Relaxed structures from a DFT study of these cases:
- a Si dangling bond (backed by two N and one O) with P in place of the Si near the interface of Si4O5N2 on Si(001)
- a Si dangling bond (backed by two N and one O) near the interface of Si4O5N2 on Si(001)

They can include metastable forms and reference structures, such as a clean host or a free molecule. Learned potentials proposed many of the starting structures, and made any amorphous part.

A periodic cell (H5N22O54PSi153, charge -2), relaxed in r2SCAN:
235
Lattice="11.5491 0 0 0 11.5491 0 -0.5436 -0.5228 28.8671" pbc="T T T"
O 10.911 7.29 0.162
O 0.41 11.343 0.244
O 3.305 11.319 0.278
Si 10.317 11.425 0.481
Si 2.229 3.538 0.623
Si 9.292 3.836 0.559
O 5.135 6.022 0.554
Si 4.571 7.538 0.621
Si 4.949 11.266 0.59
Si 5.203 3.269 0.777
Si 9.466 7.451 1.011
Si 2.277 7.583 1.002
Si 1.851 11.346 1.089
Si 9.566 1.783 1.793
O 5.578 8.082 1.779
Si 9.559 9.59 1.949
Si 5.464 5.222 1.998
Si 1.806 5.508 1.994
Si 5.495 1.457 2.103
Si 1.848 1.821 2.204
Si 9.369 5.507 2.216
Si 5.551 9.669 2.247
Si 1.824 9.423 2.359
Si 7.589 1.72 3.237
Si 11.364 1.852 3.39
Si 7.377 5.598 3.397
Si 11.407 5.552 3.401
Si 7.622 9.649 3.373
Si 3.655 5.553 3.484
Si 11.347 9.453 3.503
Si 3.708 1.723 3.604
Si 3.706 9.563 3.708
Si 7.487 3.645 4.726
Si 7.501 7.603 4.699
Si 7.592 -0.067 4.805
Si 11.379 3.699 4.843
Si 11.357 7.49 4.803
Si 11.374 11.444 4.779
Si 3.7 3.681 4.902
Si 3.703 7.511 4.861
Si 3.658 11.443 5.031
Si 9.412 7.525 6.134
Si 9.484 -0.113 6.187
Si 1.746 3.682 6.227
Si 5.642 3.676 6.215
Si 9.413 3.698 6.151
Si 1.74 7.532 6.18
Si 5.643 7.555 6.181
Si 1.684 11.426 6.245
Si 5.667 11.424 6.216
Si 9.427 5.624 7.535
Si 1.718 9.469 7.534
Si 5.622 9.481 7.549
Si 9.447 9.473 7.504
Si 1.73 1.778 7.603
Si 5.627 1.766 7.59
Si 9.457 1.791 7.561
Si 1.746 5.625 7.571
Si 5.644 5.625 7.55
Si 3.681 1.75 8.923
Si 7.54 1.758 8.943
Si 3.697 5.635 8.922
Si 7.537 5.63 8.949
Si 11.359 5.627 8.931
Si 3.655 9.491 8.881
Si 7.544 9.49 8.914
Si 11.361 9.484 8.906
Si 11.367 1.775 8.955
Si -0.175 -0.16 10.322
Si 3.661 -0.17 10.296
Si 7.526 -0.161 10.331
Si -0.165 3.69 10.304
Si 3.686 3.675 10.268
Si 7.526 3.679 10.283
Si -0.17 7.587 10.283
Si 3.662 7.592 10.272
Si 7.537 7.583 10.291
Si 9.443 3.638 11.631
Si 1.777 3.653 11.647
Si 5.6 3.684 11.635
Si 9.469 7.613 11.641
Si 5.588 7.662 11.62
Si 1.763 -0.17 11.697
Si 5.567 -0.159 11.674
Si 9.459 -0.153 11.698
Si 1.752 7.563 11.665
Si 9.488 5.615 12.852
Si 5.536 5.693 12.856
Si 5.563 1.759 13.031
Si 1.757 5.587 12.972
Si 1.756 1.752 13.08
Si 9.447 1.754 13.085
Si 1.808 9.465 13.092
Si 5.618 9.528 13.13
Si 9.45 9.5 13.103
Si 7.516 5.773 14.052
Si -0.207 5.438 14.272
Si 3.693 5.674 14.33
Si 7.475 1.725 14.411
Si -0.141 9.423 14.428
Si -0.171 1.708 14.473
Si 3.683 1.814 14.467
Si 3.714 9.467 14.557
Si 7.553 9.633 14.554
Si 7.321 3.865 15.304
Si -0.124 7.362 15.553
Si 7.516 7.541 15.604
Si 3.608 3.809 15.775
Si -0.156 -0.237 15.851
Si 3.758 -0.092 15.863
Si -0.257 3.617 15.867
Si 3.727 7.475 15.896
Si 7.614 -0.009 16.107
Si 9.061 3.85 16.762
Si 5.622 4.438 16.824
Si 9.475 7.08 16.776
Si 5.772 6.785 16.962
Si 1.683 6.877 16.954
Si 1.779 0.187 17.086
H 1.737 1.683 17.119
Si 1.706 4.378 17.104
Si 5.573 -0.037 17.403
N 9.28 5.423 17.438
Si 9.697 -0.012 17.49
O 8.279 2.732 17.775
O 1.375 7.854 18.262
O 5.31 10.115 18.303
O 6.031 3.925 18.377
N 9.757 7.644 18.425
O 10.289 1.147 18.549
O 6.272 6.976 18.529
O 9.475 10.272 18.501
N 5.636 1.302 18.587
Si 6.895 2.576 18.64
O 1.994 3.723 18.608
Si 9.699 6.015 18.957
Si 1.867 -0.048 19.432
Si 9.368 8.951 19.419
O 11.131 5.453 19.484
Si 1.787 8.381 19.721
O 3.4 8.657 19.658
Si 4.412 9.925 19.66
N 3.552 -0.127 19.841
Si 7.131 7.072 19.896
Si 4.524 1.281 19.985
Si 10.913 1.355 20.046
N 1.096 1.504 20.02
N 7.78 8.686 20.022
O 7.512 2.346 20.119
Si 1.96 3.07 20.095
N 8.482 5.938 20.139
N 1.159 9.995 20.079
N 3.538 2.581 20.637
O 1.338 7.117 20.719
O 7.499 -0.276 20.84
Si 0.441 5.714 20.841
O 10.333 9.041 20.778
O 10.598 0.029 20.915
O 10.223 2.556 20.901
O 5.409 9.69 20.911
O 1.345 4.325 21.026
H 6.151 6.845 20.958
Si 7.018 9.75 21.106
Si -0.142 10.206 21.181
Si 7.134 1.247 21.259
N 5.452 1.385 21.46
Si 9.015 5.655 21.737
N 10.742 5.876 22.042
P 4.526 2.685 22.128
O 8.648 4.16 22.24
Si 9.338 2.704 22.272
O 8.115 1.649 22.472
O 8.101 6.692 22.576
O 7.368 9.282 22.63
O 0.467 10.364 22.681
Si 7.245 7.824 23.33
O 3.791 1.925 23.378
O 5.653 7.45 23.353
O 10.27 2.478 23.561
H 1.21 4.692 23.743
Si 10.956 6.164 23.727
O 10.792 7.747 24.074
Si 0.998 10.878 24.144
O 2.524 -0.122 24.242
H 7.068 4.419 24.302
N 0.86 5.462 24.298
O 3.227 8.089 24.309
O 9.65 5.533 24.471
O 0.093 0.561 24.659
Si 3.586 1.013 24.737
Si 4.711 7.523 24.668
Si 10.518 1.678 24.944
N 7.842 7.753 24.929
N 0.876 9.478 25.113
N 7.112 4.964 25.152
O 4.933 0.284 25.289
O 4.605 6.037 25.349
Si 8.387 6.09 25.325
Si 10.903 8.758 25.345
O 9.792 9.924 25.421
Si 2.197 8.497 25.519
O 9.217 0.928 25.554
N 5.377 8.633 25.797
O 3.065 1.966 25.953
O 10.996 2.797 25.987
Si 1.351 5.543 25.954
Si 7.057 8.841 26.03
N 7.272 10.561 25.985
Si 5.734 5.153 26.149
O 1.817 7.072 26.192
Si 8.898 11.031 26.222
O 2.475 4.452 26.352
Si 5.91 -0.067 26.571
O 2.955 9.388 26.617
N 5.102 3.673 26.742
O 10.883 7.919 26.72
Si 3.412 3.252 26.932
N 8.871 6.164 26.946
N 0.011 5.263 27.004
Si 4.446 9.116 27.147
O 6.477 1.312 27.203
Si -0.389 3.625 27.359
O 6.298 6.041 27.397
Si 10.462 6.514 27.431
O 7.443 8.393 27.547
N 5.081 10.571 27.817
O 9.225 11.034 27.81
Si 6.087 2.75 27.883
Si 7.625 6.806 27.953
O 0.736 2.824 28.175
O 4.366 7.893 28.179
O 9.903 3.618 28.333
O 7.456 3.428 28.411
H 1.211 7.313 28.515
N 3.205 2.932 28.645

A periodic cell (H5N22O54PSi153, charge -1, net moment 1 μB), relaxed in r2SCAN:
235
Lattice="11.5491 0 0 0 11.5491 0 -0.5436 -0.5228 28.8671" pbc="T T T"
O 10.922 7.254 0.159
O 0.403 11.331 0.301
O 3.311 11.3 0.326
Si 10.308 11.401 0.49
Si 2.22 3.524 0.632
Si 9.303 3.819 0.565
O 5.144 5.995 0.591
Si 4.954 11.217 0.628
Si 4.571 7.506 0.658
Si 5.207 3.253 0.797
Si 9.476 7.414 0.995
Si 2.271 7.567 1.01
Si 1.853 11.33 1.12
Si 9.567 1.77 1.809
O 5.546 8.04 1.851
Si 9.553 9.555 1.944
Si 5.468 5.201 2.031
Si 1.798 5.498 2.007
Si 5.492 1.436 2.125
Si 1.847 1.81 2.226
Si 9.372 5.49 2.229
Si 5.532 9.634 2.292
Si 1.818 9.401 2.377
Si 7.586 1.708 3.259
Si 11.359 1.848 3.406
Si 11.405 5.539 3.417
Si 7.384 5.588 3.415
Si 7.619 9.634 3.384
Si 3.646 5.541 3.5
Si 11.335 9.442 3.506
Si 3.704 1.712 3.624
Si 3.685 9.55 3.742
Si 7.495 3.638 4.736
Si 7.495 7.596 4.703
Si 7.582 -0.079 4.812
Si 11.352 7.484 4.804
Si 11.36 11.437 4.777
Si 3.696 3.673 4.914
Si 11.378 3.692 4.858
Si 3.694 7.496 4.872
Si 3.638 11.438 5.046
Si 9.405 7.525 6.136
Si 9.474 -0.11 6.191
Si 1.742 3.678 6.238
Si 5.64 3.669 6.216
Si 9.413 3.696 6.165
Si 1.729 7.527 6.184
Si 5.636 7.55 6.183
Si 1.663 11.433 6.249
Si 5.654 11.424 6.215
Si 9.416 5.628 7.546
Si 1.702 9.474 7.53
Si 5.608 9.482 7.543
Si 9.439 9.476 7.51
Si 1.716 1.778 7.614
Si 5.619 1.765 7.592
Si 9.449 1.79 7.573
Si 1.739 5.626 7.581
Si 5.644 5.625 7.556
Si 3.672 1.758 8.922
Si 7.527 1.766 8.944
Si 3.692 5.64 8.92
Si 11.351 5.637 8.935
Si 3.642 9.505 8.865
Si 7.523 9.499 8.903
Si 11.354 9.492 8.905
Si 11.359 1.784 8.964
Si 7.529 5.638 8.956
Si -0.18 -0.154 10.32
Si 3.653 -0.161 10.285
Si 7.509 -0.152 10.319
Si -0.18 3.701 10.304
Si 3.676 3.684 10.263
Si 7.513 3.688 10.282
Si -0.177 7.599 10.28
Si 3.653 7.612 10.252
Si 7.514 7.601 10.28
Si 1.768 3.67 11.648
Si 5.586 3.696 11.636
Si 9.428 3.655 11.625
Si 9.447 7.646 11.62
Si 5.566 7.679 11.618
Si 1.763 -0.156 11.696
Si 5.554 -0.142 11.671
Si 9.44 -0.14 11.679
Si 1.749 7.586 11.664
Si 9.444 5.653 12.812
Si 5.502 5.709 12.851
Si 5.552 1.777 13.034
Si 1.752 5.61 12.964
Si 1.757 1.767 13.076
Si 9.431 1.765 13.063
Si 1.804 9.488 13.102
Si 5.606 9.545 13.123
Si 9.44 9.525 13.089
Si 7.485 5.798 14.028
Si -0.249 5.509 14.197
Si 3.675 5.672 14.343
Si -0.185 1.715 14.434
Si 7.469 1.738 14.399
Si -0.159 9.477 14.418
Si 3.676 1.832 14.48
Si 7.545 9.655 14.531
Si 3.717 9.496 14.559
Si 7.294 3.888 15.275
Si -0.153 7.412 15.52
Si 7.492 7.564 15.581
Si 11.232 3.674 15.722
Si 3.579 3.821 15.819
Si -0.133 -0.196 15.865
Si 3.779 -0.072 15.875
Si 3.716 7.496 15.882
Si 7.62 0.007 16.093
Si 9.052 3.891 16.713
Si 5.619 4.447 16.836
Si 9.45 7.109 16.757
Si 1.653 6.935 16.927
H 1.77 1.718 17.04
Si 1.569 4.43 16.997
Si 5.758 6.806 16.965
Si 1.81 0.223 17.102
Si 5.606 -0.011 17.429
N 9.276 5.452 17.401
Si 9.7 0.015 17.499
O 8.326 2.734 17.695
O 1.379 7.906 18.233
O 6.134 3.959 18.341
O 5.321 10.152 18.316
N 9.708 7.679 18.388
N 5.724 1.321 18.547
O 1.419 3.757 18.456
O 6.279 7 18.512
O 9.434 10.289 18.473
O 10.284 1.158 18.552
Si 6.955 2.576 18.602
Si 9.677 6.052 18.936
O 11.116 5.554 19.45
Si 9.348 8.976 19.413
Si 1.909 0.032 19.467
O 3.403 8.733 19.627
Si 1.797 8.44 19.703
Si 4.415 10.011 19.688
N 3.591 -0.035 19.864
Si 4.483 1.494 19.916
N 3.534 2.815 19.906
Si 1.937 3.124 19.881
Si 7.12 7.084 19.899
N 1.081 1.518 20.015
N 7.773 8.691 20.035
Si 10.921 1.367 20.057
O 7.603 2.327 20.059
N 8.473 5.949 20.124
N 1.172 10.052 20.064
O 1.336 7.174 20.688
O 10.347 9.061 20.739
O 7.5 -0.282 20.824
Si 0.464 5.743 20.792
O 10.584 0.043 20.928
O 10.24 2.577 20.903
O 1.369 4.377 20.908
H 6.131 6.845 20.95
O 5.403 9.701 20.933
Si 7.009 9.758 21.12
Si 7.141 1.256 21.203
Si -0.132 10.23 21.167
N 5.468 1.507 21.415
Si 9.031 5.652 21.717
N 10.761 5.877 22.019
O 8.658 4.164 22.23
Si 9.338 2.701 22.26
O 8.129 1.633 22.426
P 5.027 2.642 22.629
O 8.12 6.689 22.57
O 7.366 9.276 22.644
O 0.474 10.346 22.68
Si 7.259 7.811 23.33
O 5.669 7.427 23.373
O 3.972 1.832 23.579
O 10.248 2.465 23.571
H 1.335 4.784 23.675
Si 10.971 6.138 23.704
O 10.796 7.72 24.073
Si 1 10.85 24.148
O 2.523 -0.151 24.297
H 7.062 4.367 24.307
N 0.869 5.433 24.297
O 3.245 8.064 24.338
O 9.673 5.505 24.468
O 0.081 0.527 24.662
Si 4.726 7.487 24.684
Si 3.607 0.922 24.863
Si 10.507 1.648 24.933
N 7.855 7.719 24.936
N 0.889 9.445 25.125
N 7.125 4.919 25.155
Si 8.4 6.049 25.31
Si 10.916 8.722 25.343
O 4.913 0.146 25.43
O 4.615 5.997 25.361
O 9.806 9.888 25.44
Si 2.208 8.466 25.54
O 9.209 0.894 25.559
N 5.394 8.58 25.836
Si 1.365 5.507 25.944
O 10.981 2.748 26.007
Si 7.076 8.793 26.048
N 7.291 10.512 26.039
O 3.066 1.871 26.082
Si 5.746 5.108 26.147
O 1.837 7.033 26.215
Si 8.914 10.999 26.227
O 2.481 4.403 26.357
Si 5.941 -0.136 26.658
O 10.893 7.882 26.723
O 2.968 9.342 26.66
N 5.108 3.629 26.763
N 8.881 6.113 26.942
Si 3.414 3.214 26.96
N 0.025 5.226 27.003
Si 4.462 9.064 27.178
O 6.486 1.257 27.287
Si -0.385 3.593 27.355
O 6.301 5.983 27.414
Si 10.471 6.475 27.419
O 7.463 8.338 27.568
O 9.245 11.024 27.824
Si 6.093 2.719 27.899
Si 7.634 6.747 27.943
N 5.114 10.494 27.898
O 0.732 2.792 28.194
O 4.384 7.852 28.228
O 7.457 3.4 28.442
O 9.923 3.606 28.363
H 1.214 7.296 28.521
N 3.205 2.937 28.692

A periodic cell (H5N22O54PSi153), relaxed in r2SCAN:
235
Lattice="11.5491 0 0 0 11.5491 0 -0.5436 -0.5228 28.8671" pbc="T T T"
O 10.912 7.293 0.163
O 3.303 11.324 0.301
O 0.395 11.354 0.281
Si 10.3 11.426 0.478
Si 2.222 3.537 0.613
Si 9.292 3.845 0.558
O 5.132 6.026 0.563
Si 4.571 7.544 0.628
Si 4.95 11.265 0.583
Si 5.201 3.272 0.769
Si 9.465 7.45 0.999
Si 2.272 7.589 0.997
Si 1.847 11.349 1.1
Si 9.565 1.792 1.8
O 5.56 8.074 1.812
Si 9.554 9.585 1.947
Si 5.46 5.225 2
Si 1.807 5.514 1.991
Si 5.491 1.462 2.107
Si 1.849 1.825 2.214
Si 9.368 5.515 2.22
Si 5.542 9.669 2.252
Si 1.819 9.422 2.362
Si 7.585 1.719 3.25
Si 11.362 1.86 3.397
Si 7.376 5.599 3.401
Si 11.409 5.551 3.403
Si 7.616 9.652 3.376
Si 3.652 5.556 3.488
Si 11.341 9.455 3.501
Si 3.707 1.722 3.613
Si 3.698 9.567 3.715
Si 7.495 3.648 4.726
Si 7.495 7.606 4.693
Si 7.584 -0.068 4.809
Si 11.382 3.703 4.848
Si 11.359 7.492 4.795
Si 11.368 11.448 4.773
Si 3.703 3.684 4.904
Si 3.704 7.513 4.857
Si 3.649 11.445 5.037
Si 9.409 7.527 6.125
Si 9.48 -0.107 6.185
Si 1.749 3.682 6.23
Si 5.645 3.67 6.213
Si 9.417 3.7 6.156
Si 1.739 7.532 6.175
Si 5.641 7.555 6.18
Si 1.674 11.434 6.244
Si 5.661 11.424 6.218
Si 9.422 5.628 7.539
Si 1.712 9.473 7.53
Si 9.448 9.475 7.504
Si 1.728 1.779 7.609
Si 5.629 1.764 7.594
Si 9.457 1.791 7.568
Si 1.749 5.628 7.575
Si 5.653 5.625 7.553
Si 5.621 9.48 7.552
Si 3.682 1.751 8.923
Si 7.541 1.758 8.947
Si 3.701 5.633 8.918
Si 11.359 5.631 8.93
Si 3.651 9.495 8.872
Si 7.543 9.488 8.913
Si 11.361 9.483 8.903
Si 11.368 1.777 8.96
Si 7.539 5.629 8.955
Si -0.171 -0.163 10.318
Si 3.663 -0.17 10.29
Si 7.53 -0.161 10.328
Si -0.17 3.693 10.302
Si 3.688 3.676 10.265
Si 7.529 3.679 10.286
Si -0.169 7.589 10.281
Si 3.664 7.597 10.26
Si 7.538 7.583 10.291
Si 9.444 3.639 11.634
Si 1.777 3.656 11.646
Si 5.601 3.684 11.638
Si 9.47 7.61 11.647
Si 5.585 7.663 11.621
Si 1.768 -0.172 11.698
Si 5.569 -0.16 11.673
Si 9.462 -0.156 11.697
Si 1.754 7.561 11.668
Si 9.488 5.612 12.857
Si 5.535 5.696 12.857
Si 5.568 1.758 13.032
Si 1.759 5.585 12.975
Si 1.755 1.753 13.076
Si 9.452 1.754 13.082
Si 1.812 9.464 13.099
Si 5.62 9.527 13.13
Si 9.455 9.5 13.102
Si 7.515 5.776 14.048
Si -0.207 5.433 14.27
Si 3.694 5.671 14.327
Si 7.48 1.721 14.406
Si -0.14 9.421 14.428
Si -0.167 1.704 14.469
Si 3.681 1.81 14.462
Si 7.556 9.634 14.545
Si 3.721 9.467 14.556
Si 7.327 3.863 15.295
Si -0.121 7.358 15.55
Si 7.524 7.545 15.601
Si 3.61 3.807 15.772
Si -0.147 -0.239 15.851
Si 3.759 -0.093 15.861
Si -0.258 3.61 15.866
Si 3.733 7.472 15.893
Si 7.616 -0.004 16.109
Si 9.06 3.848 16.763
Si 5.626 4.434 16.82
Si 9.48 7.074 16.783
Si 5.779 6.789 16.963
Si 1.687 6.879 16.959
Si 1.784 0.181 17.09
H 1.752 1.679 17.091
Si 1.71 4.367 17.113
Si 5.571 -0.036 17.409
N 9.284 5.419 17.433
Si 9.702 -0.017 17.495
O 8.273 2.722 17.755
O 1.378 7.853 18.256
O 5.305 10.111 18.287
O 6.037 3.925 18.364
N 9.76 7.64 18.42
O 10.294 1.147 18.537
O 6.279 6.971 18.522
O 9.472 10.26 18.484
N 5.634 1.304 18.578
Si 6.896 2.573 18.639
O 1.997 3.713 18.604
Si 9.701 6.011 18.961
Si 1.869 -0.05 19.441
Si 9.368 8.946 19.421
O 11.136 5.45 19.476
O 3.402 8.654 19.642
Si 1.79 8.379 19.723
Si 4.414 9.921 19.655
N 3.556 -0.129 19.83
Si 7.131 7.069 19.9
Si 4.524 1.281 19.988
Si 10.913 1.353 20.044
N 1.097 1.5 20.013
N 7.78 8.682 20.017
O 7.518 2.341 20.11
Si 1.962 3.066 20.1
N 8.483 5.934 20.136
N 1.161 9.993 20.078
N 3.54 2.578 20.636
O 1.339 7.113 20.711
O 7.501 -0.278 20.827
Si 0.441 5.711 20.84
O 10.336 9.037 20.771
O 10.594 0.022 20.9
O 10.224 2.555 20.895
O 5.413 9.687 20.9
O 1.345 4.322 21.019
H 6.142 6.839 20.952
Si 7.021 9.749 21.104
Si -0.142 10.204 21.182
Si 7.14 1.243 21.257
N 5.458 1.384 21.455
Si 9.014 5.652 21.739
N 10.742 5.877 22.039
P 4.532 2.684 22.131
O 8.649 4.157 22.236
Si 9.342 2.703 22.27
O 8.121 1.645 22.466
O 8.098 6.693 22.571
O 7.37 9.282 22.626
O 0.465 10.369 22.68
Si 7.244 7.825 23.329
O 3.799 1.923 23.379
O 5.653 7.454 23.354
O 10.276 2.478 23.557
H 1.215 4.695 23.744
Si 10.956 6.165 23.725
O 10.79 7.748 24.074
Si 0.998 10.879 24.146
O 2.525 -0.122 24.243
H 7.066 4.416 24.305
N 0.859 5.463 24.3
O 3.226 8.094 24.314
O 9.65 5.532 24.469
O 0.093 0.562 24.665
Si 3.586 1.012 24.736
Si 4.708 7.525 24.667
Si 10.517 1.678 24.941
N 7.841 7.753 24.93
N 0.875 9.48 25.116
N 7.112 4.962 25.155
O 4.932 0.286 25.296
Si 8.387 6.089 25.322
Si 10.902 8.759 25.344
O 4.602 6.04 25.351
O 9.79 9.924 25.427
Si 2.195 8.499 25.523
O 9.214 0.932 25.554
N 5.377 8.631 25.803
O 3.065 1.965 25.956
O 10.985 2.799 25.99
Si 1.35 5.546 25.953
Si 7.058 8.841 26.03
N 7.271 10.562 25.991
Si 5.732 5.156 26.145
O 1.817 7.073 26.201
Si 8.896 11.034 26.217
O 2.471 4.453 26.361
Si 5.911 -0.064 26.571
O 2.951 9.383 26.631
N 5.1 3.675 26.747
O 10.882 7.921 26.723
Si 3.41 3.253 26.926
N 8.869 6.161 26.947
N 0.012 5.264 27.01
Si 4.447 9.117 27.147
O 6.477 1.312 27.218
Si -0.394 3.628 27.355
O 6.291 6.038 27.404
Si 10.461 6.516 27.427
O 7.444 8.393 27.551
N 5.079 10.574 27.823
O 9.221 11.042 27.813
Si 6.088 2.755 27.876
Si 7.62 6.804 27.943
O 0.719 2.814 28.183
O 4.378 7.91 28.204
O 9.907 3.63 28.347
O 7.448 3.43 28.431
H 1.207 7.316 28.511
N 3.199 2.933 28.649

A periodic cell (H5N22O54PSi153), relaxed in r2SCAN:
235
Lattice="11.5491 0 0 0 11.5491 0 -0.5436 -0.5228 28.8671" pbc="T T T"
O 10.921 7.301 0.16
O 0.402 11.346 0.298
O 3.311 11.318 0.322
Si 10.308 11.416 0.498
Si 2.206 3.55 0.63
Si 9.308 3.845 0.563
O 5.144 6.021 0.582
Si 4.573 7.535 0.646
Si 4.953 11.249 0.626
Si 5.2 3.278 0.809
Si 9.477 7.449 1.002
Si 2.274 7.586 1.009
Si 1.852 11.347 1.118
Si 9.567 1.789 1.806
O 5.56 8.067 1.829
Si 5.469 5.231 2.025
Si 1.798 5.518 2.007
Si 9.556 9.579 1.96
Si 5.49 1.458 2.128
Si 1.843 1.827 2.22
Si 9.382 5.515 2.224
Si 5.538 9.657 2.284
Si 1.821 9.419 2.376
Si 7.588 1.719 3.258
Si 11.359 1.857 3.405
Si 7.389 5.6 3.408
Si 11.409 5.553 3.419
Si 7.619 9.648 3.388
Si 3.649 5.555 3.498
Si 11.341 9.452 3.512
Si 3.7 1.722 3.623
Si 3.692 9.56 3.735
Si 7.497 3.647 4.73
Si 7.498 7.604 4.701
Si 7.583 -0.068 4.815
Si 11.357 7.493 4.807
Si 11.365 11.446 4.779
Si 3.699 3.683 4.91
Si 11.38 3.7 4.855
Si 3.698 7.507 4.87
Si 3.642 11.445 5.045
Si 9.407 7.527 6.132
Si 9.477 -0.108 6.189
Si 1.746 3.68 6.234
Si 5.643 3.669 6.212
Si 9.415 3.698 6.159
Si 1.735 7.53 6.184
Si 5.639 7.551 6.182
Si 5.657 11.424 6.218
Si 1.669 11.432 6.251
Si 9.417 5.626 7.539
Si 1.707 9.472 7.533
Si 5.615 9.479 7.549
Si 9.443 9.475 7.506
Si 1.723 1.778 7.611
Si 5.624 1.764 7.591
Si 9.453 1.79 7.569
Si 1.743 5.625 7.576
Si 5.647 5.623 7.551
Si 3.678 1.752 8.921
Si 7.534 1.758 8.943
Si 3.696 5.63 8.915
Si 7.531 5.627 8.949
Si 11.352 5.629 8.925
Si 3.647 9.493 8.871
Si 7.536 9.487 8.908
Si 11.355 9.482 8.902
Si 11.363 1.778 8.957
Si -0.178 -0.163 10.311
Si 3.656 -0.17 10.284
Si 7.521 -0.162 10.32
Si -0.178 3.694 10.295
Si 3.681 3.676 10.262
Si 7.518 3.68 10.277
Si -0.177 7.584 10.272
Si 3.658 7.593 10.255
Si 7.529 7.58 10.28
Si 9.433 3.643 11.62
Si 1.767 3.658 11.638
Si 5.594 3.684 11.632
Si 9.459 7.604 11.631
Si 5.58 7.657 11.613
Si 1.759 -0.172 11.688
Si 5.561 -0.161 11.664
Si 9.453 -0.156 11.684
Si 1.744 7.558 11.656
Si 9.476 5.612 12.846
Si 5.533 5.693 12.854
Si 5.557 1.757 13.021
Si 1.749 5.586 12.966
Si 1.74 1.755 13.063
Si 9.438 1.76 13.059
Si 1.799 9.461 13.081
Si 5.61 9.523 13.114
Si 9.445 9.493 13.077
Si 7.512 5.769 14.051
Si -0.22 5.434 14.256
Si 3.687 5.673 14.314
Si -0.19 1.709 14.447
Si 7.474 1.724 14.386
Si 3.668 1.811 14.443
Si -0.156 9.417 14.402
Si 3.707 9.46 14.532
Si 7.552 9.624 14.517
Si 7.322 3.854 15.3
Si -0.132 7.361 15.532
Si 7.522 7.548 15.593
Si -0.19 -0.24 15.814
Si 3.727 -0.101 15.826
Si -0.274 3.61 15.848
Si 3.601 3.808 15.754
Si 3.725 7.474 15.879
Si 7.614 -0.016 16.061
Si 9.056 3.856 16.77
Si 5.611 4.447 16.805
Si 9.478 7.085 16.779
Si 1.676 6.878 16.936
Si 1.738 0.173 17.037
H 1.721 1.672 17.046
Si 5.773 6.801 16.954
Si 1.694 4.367 17.081
Si 5.575 -0.044 17.32
N 9.277 5.431 17.419
Si 9.673 -0.041 17.479
O 8.293 2.772 17.82
O 1.357 7.846 18.234
O 5.354 10.112 18.224
N 5.645 1.341 18.438
O 6.019 3.958 18.355
N 9.759 7.638 18.419
O 10.235 1.118 18.532
O 6.277 6.978 18.512
O 9.459 10.238 18.47
Si 6.881 2.608 18.629
O 1.973 3.701 18.565
Si 9.691 6.01 18.953
Si 1.828 -0.054 19.375
Si 9.373 8.938 19.429
O 11.123 5.442 19.461
N 3.545 -0.103 19.623
O 3.402 8.666 19.569
Si 4.413 9.94 19.563
Si 1.794 8.373 19.693
Si 4.516 1.337 19.785
Si 7.126 7.067 19.894
Si 10.845 1.319 20.043
N 1.025 1.482 19.972
Si 1.912 3.028 20.048
N 7.783 8.675 20.022
O 7.343 2.337 20.149
N 8.475 5.929 20.13
N 1.169 9.987 20.061
N 3.484 2.512 20.576
O 1.348 7.097 20.682
O 7.515 -0.281 20.831
Si 0.437 5.697 20.82
O 10.357 9.019 20.77
O 5.393 9.703 20.828
O 10.576 -0.014 20.91
O 10.104 2.492 20.892
H 6.133 6.837 20.944
O 1.31 4.289 20.982
Si 6.998 9.752 21.081
Si -0.12 10.192 21.185
Si 6.997 1.199 21.275
N 5.304 1.155 21.363
Si 9.008 5.65 21.736
N 10.743 5.871 22.031
P 3.77 1.362 22.083
O 8.613 4.164 22.235
Si 9.226 2.674 22.269
O 7.956 1.669 22.488
O 8.102 6.707 22.564
O 7.314 9.283 22.613
O 0.522 10.382 22.672
Si 7.233 7.827 23.325
O 5.647 7.434 23.37
O 4.069 1.988 23.569
O 10.167 2.441 23.552
H 1.267 4.741 23.73
Si 10.965 6.17 23.717
O 10.81 7.757 24.067
Si 1.014 10.907 24.151
O 2.527 -0.05 24.332
H 7.077 4.4 24.328
N 0.867 5.472 24.305
O 3.236 8.103 24.333
O 9.655 5.545 24.462
O 0.071 0.575 24.632
Si 4.713 7.521 24.688
Si 3.614 1.033 24.88
Si 10.491 1.681 24.937
N 7.843 7.76 24.925
N 0.889 9.503 25.12
N 7.117 4.965 25.165
Si 8.392 6.097 25.319
Si 10.917 8.769 25.337
O 4.922 0.256 25.424
O 4.606 6.037 25.374
O 9.799 9.929 25.424
Si 2.205 8.518 25.538
O 9.217 0.932 25.603
N 5.385 8.627 25.824
O 10.994 2.812 25.963
Si 1.356 5.564 25.959
Si 7.066 8.838 26.04
N 7.282 10.559 26.025
O 3.055 1.991 26.056
Si 5.742 5.156 26.163
O 1.816 7.093 26.21
Si 8.91 11.024 26.24
O 2.487 4.488 26.392
O 2.967 9.397 26.649
Si 5.943 -0.08 26.659
O 10.888 7.929 26.716
N 5.111 3.681 26.785
N 8.877 6.166 26.944
Si 3.416 3.298 26.988
N 0.013 5.27 27.004
Si 4.458 9.109 27.172
O 6.497 1.305 27.294
Si -0.39 3.63 27.339
O 6.3 6.041 27.418
Si 10.467 6.525 27.422
O 7.459 8.389 27.558
O 9.235 11.015 27.833
Si 6.09 2.76 27.92
N 5.109 10.542 27.885
Si 7.633 6.802 27.95
O 0.731 2.832 28.176
O 4.371 7.892 28.215
O 9.905 3.61 28.326
O 7.445 3.451 28.466
H 1.214 7.313 28.521
N 3.199 2.97 28.7
